Relaxed surfaces of LiCu2Sn (P63/mmc)

Miller indices refer to the conventional cell with roughly a = 4.3 Å, c = 7.6 Å. A slab's termination, or an adsorbate's site, needn't be the most stable one. Unless it was free, the lattice is the bulk crystal's, which may come from another functional.

A (10-10) slab with Cu8Sn12 beyond the crystal's formula (Cu24Li8Sn20), relaxed in r2SCAN:
52
Lattice="8.5539 0 0 4.277 7.5667 0 0 0 25.3919" pbc="T T F"
Sn 8.566 4.161 6.597
Sn 8.541 7.189 6.597
Sn 8.546 1.101 6.83
Sn 4.284 2.682 6.83
Cu 2.269 0.688 8.271
Cu 6.262 0.694 8.259
Cu 2.008 3.095 8.271
Cu 6.569 3.089 8.259
Sn 6.439 5.669 8.415
Sn 10.669 5.681 8.415
Cu 4.273 4.437 9.317
Cu 4.281 6.913 9.317
Cu 8.554 4.432 9.525
Cu 8.554 6.918 9.525
Sn 4.27 1.903 9.786
Sn 8.561 1.88 9.786
Li 6.441 0.019 10.798
Li 2.164 3.794 10.803
Li 6.389 3.765 10.798
Li 6.39 7.556 10.803
Sn 4.277 5.675 11.948
Sn 8.554 5.675 11.992
Cu 4.284 0.676 12.178
Cu 8.546 0.663 12.186
Cu 4.285 3.121 12.186
Cu 8.546 3.108 12.178
Cu 6.407 4.446 13.206
Cu 10.7 4.459 13.214
Cu 6.408 6.891 13.214
Cu 10.7 6.904 13.206
Sn 2.138 1.892 13.4
Sn 6.415 1.892 13.444
Li 4.303 0.01 14.589
Li 4.303 3.802 14.594
Li 8.528 3.773 14.589
Li 12.805 7.548 14.594
Sn 6.422 5.664 15.606
Sn 10.685 5.686 15.606
Cu 2.138 0.649 15.867
Cu 2.139 3.135 15.867
Cu 6.411 0.654 16.075
Cu 6.42 3.129 16.075
Sn 4.253 1.898 16.977
Sn 8.578 1.886 16.977
Cu 4.124 4.477 17.133
Cu 8.685 4.471 17.121
Cu 4.43 6.873 17.133
Cu 8.423 6.879 17.121
Sn 6.408 4.885 18.562
Sn 10.7 6.465 18.562
Sn 2.151 0.377 18.795
Sn 2.126 3.406 18.795

A (10-10) slab with Cu4Sn6 beyond the crystal's formula (Cu24Li10Sn16), relaxed in r2SCAN:
50
Lattice="8.5539 0 0 4.277 7.5667 0 0 0 25.3919" pbc="T T F"
Sn 4.285 6.914 6.684
Sn 8.59 2.329 6.875
Li 4.284 3.905 6.999
Cu 1.952 0.656 8.368
Cu 6.631 0.655 8.371
Cu 6.509 3.078 8.43
Sn 6.405 5.624 8.411
Sn 10.717 5.63 8.419
Cu 2.088 3.082 8.479
Sn 4.3 1.838 9.422
Cu 8.557 6.878 9.363
Cu 8.572 4.44 9.503
Cu 4.274 4.393 9.615
Cu 4.286 6.868 9.619
Sn 8.566 1.889 9.873
Li 2.2 0.002 10.802
Li 6.366 0.012 10.825
Li 6.44 3.796 10.825
Li 10.687 3.842 10.923
Cu 4.327 3.062 11.992
Sn 8.56 5.699 12
Cu 4.276 0.683 12.097
Sn 4.256 5.639 12.058
Cu 8.564 0.642 12.167
Cu 8.535 3.129 12.194
Cu 6.435 4.437 13.198
Cu 6.405 6.925 13.224
Sn 2.159 1.928 13.334
Cu 10.693 6.883 13.295
Sn 6.409 1.868 13.392
Cu 10.642 4.504 13.4
Li 4.282 3.724 14.469
Li 8.529 3.771 14.567
Li 8.603 7.554 14.566
Li 12.77 7.565 14.59
Sn 6.403 5.678 15.519
Cu 2.13 0.699 15.772
Cu 2.142 3.173 15.777
Cu 6.398 3.127 15.889
Cu 6.412 0.689 16.028
Sn 10.67 5.729 15.97
Cu 4.328 4.485 16.913
Sn 4.252 1.937 16.973
Sn 8.564 1.943 16.981
Cu 8.461 4.489 16.962
Cu 4.463 6.91 17.024
Cu 8.338 6.911 17.021
Li 2.132 3.662 18.393
Sn 6.379 5.237 18.516
Sn 2.13 0.652 18.708

A (10-10) slab with Li4Sn4 beyond the crystal's formula (Cu24Li16Sn16), relaxed in r2SCAN:
56
Lattice="7.5667 0 0 0 8.5539 0 0 0 27.8612" pbc="T T F"
Sn 5.675 0.656 7.384
Sn 5.675 3.587 7.382
Li 3.992 6.417 8.106
Li 7.358 6.417 8.106
Li 0.38 2.131 8.325
Li 3.403 2.131 8.325
Sn 1.892 4.291 9.637
Cu 4.436 4.301 9.636
Cu 6.914 4.301 9.636
Sn 1.892 8.532 9.64
Cu 4.433 8.528 9.64
Cu 6.917 8.528 9.64
Sn 5.675 2.138 10.694
Cu 0.661 6.409 10.742
Cu 3.123 6.409 10.742
Sn 5.675 6.416 10.835
Cu 0.69 2.141 10.916
Cu 3.093 2.141 10.916
Li 0.065 4.296 12.096
Li 3.718 4.296 12.096
Li 0.087 8.53 12.091
Li 3.696 8.53 12.091
Cu 4.467 2.121 13.297
Cu 6.883 2.121 13.297
Sn 1.892 6.411 13.306
Cu 4.466 6.426 13.312
Cu 6.884 6.426 13.312
Sn 1.892 2.156 13.374
Sn 5.675 4.26 14.487
Cu 0.682 8.544 14.549
Cu 3.101 8.544 14.549
Sn 5.675 0.005 14.555
Cu 0.684 4.294 14.564
Cu 3.1 4.294 14.564
Li 3.848 2.119 15.765
Li 7.502 2.119 15.765
Li 3.87 6.439 15.771
Li 7.48 6.439 15.771
Cu 4.474 4.275 16.945
Cu 6.876 4.275 16.945
Sn 1.892 -0.001 17.026
Cu 4.444 0.006 17.119
Cu 6.906 0.006 17.119
Sn 1.892 4.278 17.167
Cu 0.653 2.114 18.225
Cu 3.13 2.114 18.225
Sn 5.675 2.124 18.224
Cu 0.65 6.441 18.221
Cu 3.133 6.441 18.221
Sn 5.675 6.438 18.221
Li 4.164 4.284 19.536
Li 7.186 4.284 19.536
Li 0.209 8.553 19.755
Li 3.574 8.553 19.755
Sn 1.892 2.828 20.479
Sn 1.892 5.759 20.477

A (10-10) slab with Li3Sn5 beyond the crystal's formula (Cu22Li14Sn16), relaxed in r2SCAN:
52
Lattice="7.5667 0 0 0 8.5539 0 0 0 27.8612" pbc="T T F"
Sn 6.305 0.918 7.635
Li 0.167 6.42 8.226
Li 3.583 2.151 8.297
Sn 6.625 3.753 8.323
Li 3.929 6.25 8.269
Sn 1.928 4.343 9.5
Sn 2.019 8.431 9.498
Cu 4.562 8.484 9.554
Cu 0.587 2.05 9.778
Cu 4.502 4.177 9.831
Cu 7.009 8.316 9.786
Sn 5.645 1.983 10.838
Cu 2.897 2.144 10.834
Cu 3.175 6.373 10.824
Sn 5.717 6.315 10.857
Cu 0.753 6.432 10.902
Li 0.061 4.018 11.711
Li 0.375 0.208 12.049
Li 3.714 8.53 12.037
Li 3.564 4.255 12.143
Cu 6.92 6.326 13.241
Cu 4.467 2.1 13.276
Cu 4.467 6.392 13.322
Sn 1.915 2.166 13.38
Sn 1.9 6.463 13.37
Cu 6.894 2.134 13.496
Cu 0.673 4.282 14.365
Cu 3.099 0.024 14.54
Sn 5.651 4.249 14.481
Sn 5.666 8.506 14.491
Cu 0.646 0.089 14.621
Cu 3.1 4.315 14.585
Li 4.003 2.16 15.718
Li 7.192 6.208 15.812
Li 3.853 6.44 15.824
Li 7.506 2.398 16.15
Cu 4.391 0.043 17.037
Sn 1.849 0.1 17.004
Cu 4.67 4.272 17.027
Sn 1.921 4.433 17.023
Cu 6.814 8.538 16.96
Cu 3.064 2.238 18.031
Cu 6.979 4.366 18.084
Cu 0.557 6.653 18.075
Cu 3.005 6.485 18.308
Sn 5.639 2.072 18.361
Sn 5.547 6.538 18.363
Sn 0.941 2.663 19.538
Li 3.637 0.165 19.592
Li 3.984 4.265 19.564
Li 7.4 8.549 19.635
Sn 1.262 5.498 20.226

A (10-10) slab with Li2 beyond the crystal's formula (Cu12Li8Sn6), relaxed in r2SCAN:
26
Lattice="4.277 0 0 0 7.5667 0 0 0 25.3919" pbc="T T F"
Li 0 0.157 7.138
Li 0 3.626 7.138
Sn 2.138 1.892 8.196
Cu 2.138 4.432 8.568
Cu 2.138 6.918 8.568
Sn 0 5.675 9.491
Cu 0 0.698 9.634
Cu 0 3.085 9.634
Li 2.138 0.277 10.907
Li 2.138 3.506 10.907
Cu 0 4.464 11.966
Cu 0 6.886 11.966
Sn 0 1.892 12.192
Sn 2.138 5.675 13.2
Cu 2.138 0.681 13.425
Cu 2.138 3.103 13.425
Li 0 4.061 14.485
Li 0 7.289 14.485
Cu 2.138 4.481 15.758
Cu 2.138 6.869 15.758
Sn 2.138 1.892 15.9
Cu 0 0.648 16.824
Cu 0 3.135 16.824
Sn 0 5.675 17.196
Li 2.138 3.94 18.254
Li 2.138 7.41 18.254

A (10-10) slab with Li3Sn5 beyond the crystal's formula (Cu22Li14Sn16), relaxed in r2SCAN:
52
Lattice="4.277 0 0 0 15.1334 0 0 0 27.8612" pbc="T T F"
Sn 0 5.812 7.252
Li 2.138 3.85 8.073
Li 2.138 7.711 8.103
Li 2.138 11.48 8.398
Sn 0 14.434 8.855
Cu 0 4.54 9.512
Sn 0 9.537 9.51
Cu 0 7.006 9.623
Sn 0 2.035 9.742
Cu 0 12.059 9.908
Cu 2.138 0.679 10.583
Sn 2.138 5.733 10.725
Cu 2.138 3.158 10.813
Cu 2.138 8.304 10.779
Cu 2.138 10.702 10.85
Sn 2.138 13.264 10.973
Li 0 3.945 12.035
Li 0 15.095 11.98
Li 0 7.741 12.077
Li 0 11.13 12.196
Sn 2.138 1.884 13.214
Cu 2.138 4.466 13.244
Cu 2.138 6.883 13.27
Sn 2.138 9.449 13.375
Cu 2.138 12.028 13.42
Cu 2.138 14.462 13.402
Cu 0 3.105 14.441
Cu 0 0.671 14.459
Sn 0 5.684 14.486
Cu 0 8.251 14.591
Cu 0 10.668 14.618
Sn 0 13.249 14.647
Li 2.138 4.003 15.665
Li 2.138 7.393 15.784
Li 2.138 11.188 15.827
Li 2.138 0.038 15.881
Sn 0 1.87 16.888
Cu 0 4.431 17.011
Cu 0 11.976 17.048
Cu 0 6.829 17.083
Sn 0 9.401 17.136
Cu 0 14.455 17.278
Cu 2.138 3.074 17.953
Sn 2.138 13.098 18.119
Cu 2.138 8.128 18.238
Cu 2.138 10.593 18.349
Sn 2.138 5.596 18.351
Sn 2.138 0.699 19.006
Li 0 3.653 19.463
Li 0 7.423 19.758
Li 0 11.284 19.788
Sn 2.138 9.321 20.609

A (10-10) slab with Li5Sn5 beyond the crystal's formula (Cu22Li16Sn16), relaxed in r2SCAN:
54
Lattice="7.5667 0 0 0 8.5539 0 0 0 27.8612" pbc="T T F"
Sn 5.659 7.763 7.42
Sn 5.561 4.887 7.704
Li 7.387 2.217 8.211
Li 3.978 2.541 8.391
Li 0.367 6.334 8.382
Li 3.316 6.419 8.395
Cu 6.895 0.022 9.649
Cu 4.408 0.085 9.589
Sn 1.86 0.014 9.688
Sn 1.987 4.252 9.725
Cu 6.961 4.239 9.782
Sn 5.641 6.399 10.601
Cu 0.649 2.137 10.784
Sn 5.668 2.132 10.843
Cu 3.093 2.08 10.856
Cu 0.666 6.398 10.938
Cu 3.064 6.466 10.985
Li 3.972 4.26 11.886
Li 0.051 0.006 12.101
Li 3.864 0.009 12.112
Li 0.19 4.246 12.141
Sn 1.884 2.132 13.315
Cu 6.871 2.138 13.281
Cu 4.455 6.367 13.294
Cu 6.872 6.387 13.266
Cu 4.45 2.165 13.377
Sn 1.881 6.452 13.391
Cu 3.117 4.25 14.484
Sn 5.682 4.283 14.546
Sn 5.686 8.518 14.471
Cu 0.695 0.029 14.595
Cu 3.112 0.049 14.567
Cu 0.696 4.278 14.58
Li 7.376 2.169 15.72
Li 3.702 6.406 15.749
Li 7.515 6.409 15.76
Li 3.594 2.155 15.975
Cu 6.901 0.017 16.923
Cu 4.503 8.503 16.876
Sn 1.899 4.283 17.018
Cu 4.474 4.335 17.005
Cu 6.918 4.278 17.077
Sn 1.926 0.016 17.26
Cu 0.606 2.176 18.079
Sn 5.58 2.163 18.136
Cu 0.672 6.393 18.212
Sn 5.707 6.402 18.173
Cu 3.159 6.331 18.272
Li 7.2 0.082 19.479
Li 3.588 3.874 19.47
Li 4.251 8.551 19.466
Li 0.18 4.198 19.65
Sn 2.006 1.528 20.158
Sn 1.908 7.206 20.441

A (10-10) slab with Li4Sn2 beyond the crystal's formula (Cu12Li10Sn8), relaxed in r2SCAN:
30
Lattice="4.277 0 0 0 7.5667 0 0 0 26.6265" pbc="T T F"
Li 2.138 4.345 6.883
Li 2.138 7.005 6.883
Sn 2.138 1.892 7.72
Sn 0 5.675 8.262
Cu 0 0.637 8.42
Cu 0 3.146 8.42
Li 2.138 4.131 9.568
Li 2.138 7.219 9.568
Sn 0 1.892 10.813
Cu 0 4.474 10.862
Cu 0 6.876 10.862
Cu 2.138 0.67 12.03
Cu 2.138 3.113 12.03
Sn 2.138 5.675 12.151
Li 0 0 13.313
Li 0 3.783 13.313
Sn 2.138 1.892 14.475
Cu 2.138 4.454 14.596
Cu 2.138 6.897 14.596
Cu 0 0.691 15.765
Cu 0 3.093 15.765
Sn 0 5.675 15.814
Li 2.138 0.348 17.058
Li 2.138 3.436 17.058
Cu 0 4.42 18.207
Cu 0 6.93 18.207
Sn 0 1.892 18.365
Sn 2.138 5.675 18.906
Li 2.138 0.562 19.743
Li 2.138 3.221 19.743

A (10-10) slab with Li2Sn2 beyond the crystal's formula (Cu24Li14Sn14), relaxed in r2SCAN:
52
Lattice="7.5667 0 0 0 8.5539 0 0 0 25.3919" pbc="T T F"
Sn 7.272 8.548 6.916
Li 3.855 8.536 7.024
Li 0.139 4.273 7.06
Li 3.712 4.278 7.154
Sn 1.935 2.138 8.222
Sn 1.928 6.406 8.214
Cu 4.482 2.097 8.491
Cu 6.923 2.124 8.459
Cu 4.471 6.442 8.543
Cu 6.918 6.422 8.476
Cu 0.715 4.281 9.539
Sn 5.693 4.264 9.49
Cu 0.702 8.546 9.543
Cu 3.105 8.543 9.533
Sn 5.672 0 9.663
Cu 3.124 4.285 9.688
Li 3.67 2.108 10.843
Li 0.219 2.144 10.851
Li 0.187 6.404 10.881
Li 3.636 6.443 10.898
Cu 6.894 0.013 12.049
Cu 4.471 4.271 12.036
Cu 6.876 4.256 12.003
Cu 4.462 0 12.13
Sn 1.881 4.284 12.111
Sn 1.888 8.551 12.083
Cu 0.672 2.126 13.343
Cu 3.105 2.138 13.262
Sn 5.678 2.141 13.309
Sn 5.685 6.408 13.281
Cu 0.691 6.436 13.389
Cu 3.095 6.421 13.356
Li 3.897 0.031 14.548
Li 3.93 4.249 14.494
Li 7.379 4.288 14.511
Li 7.348 8.548 14.541
Sn 1.894 2.138 15.729
Cu 4.442 6.407 15.704
Cu 6.865 2.146 15.848
Cu 4.462 2.149 15.859
Sn 1.874 6.428 15.902
Cu 6.852 6.411 15.853
Cu 3.096 4.25 16.849
Cu 0.644 0.014 16.932
Cu 3.084 0.042 16.901
Cu 0.649 4.271 16.916
Sn 5.632 0 17.17
Sn 5.638 4.287 17.178
Li 3.855 6.414 18.238
Li 7.428 6.419 18.332
Li 3.712 2.157 18.368
Sn 0.294 2.144 18.476

A (10-10) slab with Li4Sn2 beyond the crystal's formula (Cu24Li16Sn14), relaxed in r2SCAN:
54
Lattice="4.277 0 0 0 15.1334 0 0 0 27.8612" pbc="T T F"
Sn 0 5.688 7.354
Li 2.138 3.766 8.168
Li 2.138 7.607 8.162
Li 2.138 0.091 8.391
Li 2.138 11.23 8.394
Sn 0 1.879 9.549
Sn 0 9.471 9.537
Cu 0 4.427 9.653
Cu 0 6.924 9.665
Cu 0 12.018 9.745
Cu 0 14.464 9.756
Sn 2.138 13.233 10.733
Cu 2.138 3.095 10.792
Sn 2.138 5.673 10.783
Cu 2.138 8.247 10.791
Cu 2.138 0.685 10.902
Cu 2.138 10.647 10.918
Li 0 0.121 12.147
Li 0 3.587 12.088
Li 0 7.79 12.095
Li 0 11.243 12.142
Cu 2.138 4.465 13.253
Cu 2.138 6.894 13.251
Cu 2.138 12.035 13.271
Cu 2.138 14.441 13.264
Sn 2.138 1.895 13.355
Sn 2.138 9.457 13.405
Sn 0 5.676 14.456
Sn 0 13.238 14.506
Cu 0 0.693 14.598
Cu 0 3.098 14.59
Cu 0 8.239 14.61
Cu 0 10.669 14.608
Li 2.138 3.89 15.719
Li 2.138 15.012 15.714
Li 2.138 7.344 15.766
Li 2.138 11.547 15.773
Cu 0 4.486 16.943
Cu 0 14.448 16.959
Sn 0 1.9 17.128
Cu 0 6.886 17.07
Sn 0 9.461 17.078
Cu 0 12.039 17.069
Cu 2.138 0.669 18.105
Cu 2.138 3.115 18.116
Cu 2.138 8.21 18.196
Cu 2.138 10.706 18.208
Sn 2.138 5.662 18.325
Sn 2.138 13.255 18.312
Li 0 3.904 19.467
Li 0 15.043 19.47
Li 0 7.527 19.7
Li 0 11.367 19.693
Sn 2.138 9.445 20.507

A (10-10) slab with Li2 beyond the crystal's formula (Cu24Li14Sn12), relaxed in r2SCAN:
50
Lattice="7.5667 0 0 0 8.5539 0 0 0 25.3919" pbc="T T F"
Li 3.595 8.553 7.145
Li 0.183 4.279 7.159
Li 3.638 4.275 7.174
Sn 1.895 2.164 8.261
Sn 1.899 6.388 8.263
Cu 6.906 2.115 8.544
Cu 4.425 2.134 8.598
Cu 4.428 6.417 8.6
Cu 6.91 6.434 8.563
Cu 0.676 8.55 9.398
Sn 5.671 0.001 9.524
Sn 5.687 4.272 9.473
Cu 3.071 8.55 9.644
Cu 0.703 4.279 9.675
Cu 3.1 4.279 9.677
Li 0.271 2.091 10.863
Li 3.487 2.134 10.918
Li 3.522 6.418 10.929
Li 0.267 6.46 10.891
Cu 4.465 0.014 11.971
Cu 6.884 0.007 12.022
Cu 4.478 4.26 11.964
Cu 6.895 4.266 11.968
Sn 1.898 4.283 12.202
Sn 1.888 8.55 12.17
Sn 5.678 2.142 13.222
Sn 5.669 6.409 13.19
Cu 0.683 2.132 13.37
Cu 3.102 2.125 13.421
Cu 0.672 6.426 13.424
Cu 3.089 6.432 13.427
Li 4.08 0.005 14.474
Li 7.296 0.047 14.529
Li 7.299 4.233 14.501
Li 4.044 4.274 14.463
Cu 4.496 2.143 15.747
Cu 4.467 6.414 15.715
Cu 6.863 6.413 15.716
Sn 1.896 2.138 15.868
Sn 1.88 6.42 15.919
Cu 6.89 2.142 15.994
Cu 0.66 0.024 16.848
Cu 3.142 0.005 16.794
Cu 0.656 4.259 16.829
Cu 3.139 4.276 16.792
Sn 5.668 4.304 17.129
Sn 5.671 8.528 17.131
Li 3.972 2.139 18.247
Li 3.928 6.417 18.218
Li 7.384 6.413 18.233

A (10-10) slab with Li5Sn3 beyond the crystal's formula (Cu22Li16Sn14), relaxed in r2SCAN:
52
Lattice="4.277 0 0 0 15.1334 0 0 0 29.0958" pbc="T T F"
Li 0 0.241 7.303
Li 0 3.732 7.512
Sn 2.138 1.976 8.474
Cu 2.138 14.493 8.851
Sn 0 13.227 9.567
Cu 0 0.672 9.729
Sn 0 5.664 9.721
Cu 0 3.053 9.87
Li 2.138 11.522 10.438
Li 2.138 7.513 10.582
Li 2.138 3.975 10.759
Li 2.138 0.496 10.997
Cu 0 12.011 11.971
Cu 0 14.467 12.011
Cu 0 4.461 12.149
Cu 0 6.896 12.076
Sn 0 9.442 12.086
Sn 0 1.906 12.298
Cu 2.138 10.698 13.077
Cu 2.138 8.243 13.216
Sn 2.138 13.251 13.212
Cu 2.138 0.687 13.439
Cu 2.138 3.124 13.365
Sn 2.138 5.68 13.387
Li 0 11.299 14.443
Li 0 0 14.548
Li 0 7.567 14.548
Li 0 3.834 14.652
Sn 2.138 9.454 15.708
Cu 2.138 12.01 15.731
Cu 2.138 14.447 15.657
Sn 2.138 1.882 15.883
Cu 2.138 6.89 15.88
Cu 2.138 4.436 16.019
Sn 0 13.228 16.798
Cu 0 10.673 16.947
Sn 0 5.692 17.01
Cu 0 8.237 17.02
Cu 0 0.666 17.084
Cu 0 3.122 17.125
Li 2.138 14.637 18.098
Li 2.138 11.159 18.337
Li 2.138 7.62 18.514
Li 2.138 3.612 18.658
Cu 0 12.08 19.226
Sn 0 9.47 19.375
Cu 0 14.461 19.367
Sn 0 1.907 19.529
Cu 2.138 0.64 20.245
Sn 2.138 13.157 20.621
Li 0 11.401 21.584
Li 0 14.893 21.793

A (10-10) slab with Cu4Sn8 beyond the crystal's formula (Cu24Li10Sn18), relaxed in r2SCAN:
52
Lattice="7.5667 0 0 0 8.5539 0 0 0 25.3919" pbc="T T F"
Sn 0.578 8.548 6.623
Sn 5.149 8.552 6.8
Sn 7.466 4.272 6.922
Li 3.892 4.272 6.978
Sn 1.937 2.155 8.237
Cu 6.876 1.977 8.295
Sn 1.944 6.399 8.251
Cu 6.887 6.552 8.337
Cu 4.473 2.061 8.437
Cu 4.482 6.485 8.436
Cu 3.131 4.282 9.543
Sn 5.686 4.267 9.549
Cu 0.712 8.545 9.479
Cu 3.145 8.545 9.531
Cu 0.696 4.294 9.573
Sn 5.704 -0.001 9.824
Li 0.056 2.118 10.777
Li 3.683 2.129 10.827
Li 0.065 6.438 10.846
Li 3.734 6.42 10.859
Sn 1.892 4.302 12.028
Cu 6.883 4.262 12.036
Sn 1.894 8.536 12.02
Cu 4.464 4.258 12.095
Cu 4.456 0.012 12.169
Cu 6.905 0.007 12.19
Cu 0.662 2.132 13.202
Cu 3.11 2.126 13.223
Cu 3.103 6.435 13.297
Sn 5.672 2.156 13.372
Cu 0.684 6.431 13.356
Sn 5.675 6.391 13.364
Li 3.833 4.272 14.533
Li 7.502 4.255 14.545
Li 3.884 0.009 14.565
Li 7.511 0.02 14.615
Sn 1.863 2.139 15.568
Sn 1.881 6.425 15.843
Cu 4.436 6.41 15.849
Cu 6.871 6.399 15.819
Cu 4.422 2.147 15.861
Cu 6.855 2.148 15.913
Cu 3.094 0.077 16.955
Cu 3.085 4.207 16.955
Cu 0.691 0.161 17.097
Cu 0.68 4.14 17.055
Sn 5.622 4.294 17.141
Sn 5.629 8.537 17.154
Li 3.675 6.421 18.413
Sn 0.101 6.42 18.47
Sn 2.417 2.14 18.592
Sn 6.989 2.145 18.769

A (10-10) slab with Li6Sn6 beyond the crystal's formula (Cu20Li16Sn16), relaxed in r2SCAN:
52
Lattice="8.5539 0 0 4.277 7.5667 0 0 0 27.8612" pbc="T T F"
Sn 8.554 1.892 7.473
Li 6.432 3.859 8.248
Li 6.399 7.491 8.248
Li 10.671 3.869 8.254
Li 10.714 7.481 8.254
Sn 4.277 1.892 9.019
Sn 4.271 5.52 9.601
Sn 8.56 5.83 9.601
Cu 8.555 0.553 9.678
Cu 8.553 3.23 9.678
Sn 1.988 1.886 10.855
Sn 6.566 1.897 10.855
Cu 6.529 4.497 10.856
Cu 10.575 4.49 10.871
Cu 6.302 6.853 10.856
Cu 10.81 6.86 10.871
Li 4.269 0.059 11.917
Li 4.285 3.725 11.917
Li 8.545 3.916 12.153
Li 4.286 7.434 12.153
Cu 6.406 0.679 13.284
Cu 2.148 3.105 13.284
Sn 10.692 5.675 13.339
Cu 2.144 0.667 13.357
Cu 6.41 3.116 13.357
Sn 6.415 5.675 13.366
Sn 4.277 1.892 14.495
Sn 8.554 1.892 14.522
Cu 4.282 4.451 14.504
Cu 8.548 6.899 14.504
Cu 8.544 4.462 14.577
Cu 4.286 6.888 14.577
Li 6.407 0.133 15.709
Li 2.147 3.651 15.709
Li 6.407 3.842 15.944
Li 6.424 7.508 15.944
Cu 4.391 0.714 17.005
Cu 8.436 0.706 16.99
Cu 4.163 3.07 17.005
Cu 8.671 3.077 16.99
Sn 4.127 5.669 17.006
Sn 8.704 5.681 17.006
Cu 10.693 4.336 18.183
Cu 10.691 7.014 18.183
Sn 2.132 1.737 18.26
Sn 6.422 2.047 18.26
Sn 6.415 5.675 18.842
Li 4.293 0.076 19.613
Li 8.532 0.086 19.607
Li 4.261 3.708 19.613
Li 8.576 3.697 19.607
Sn 10.692 5.675 20.388
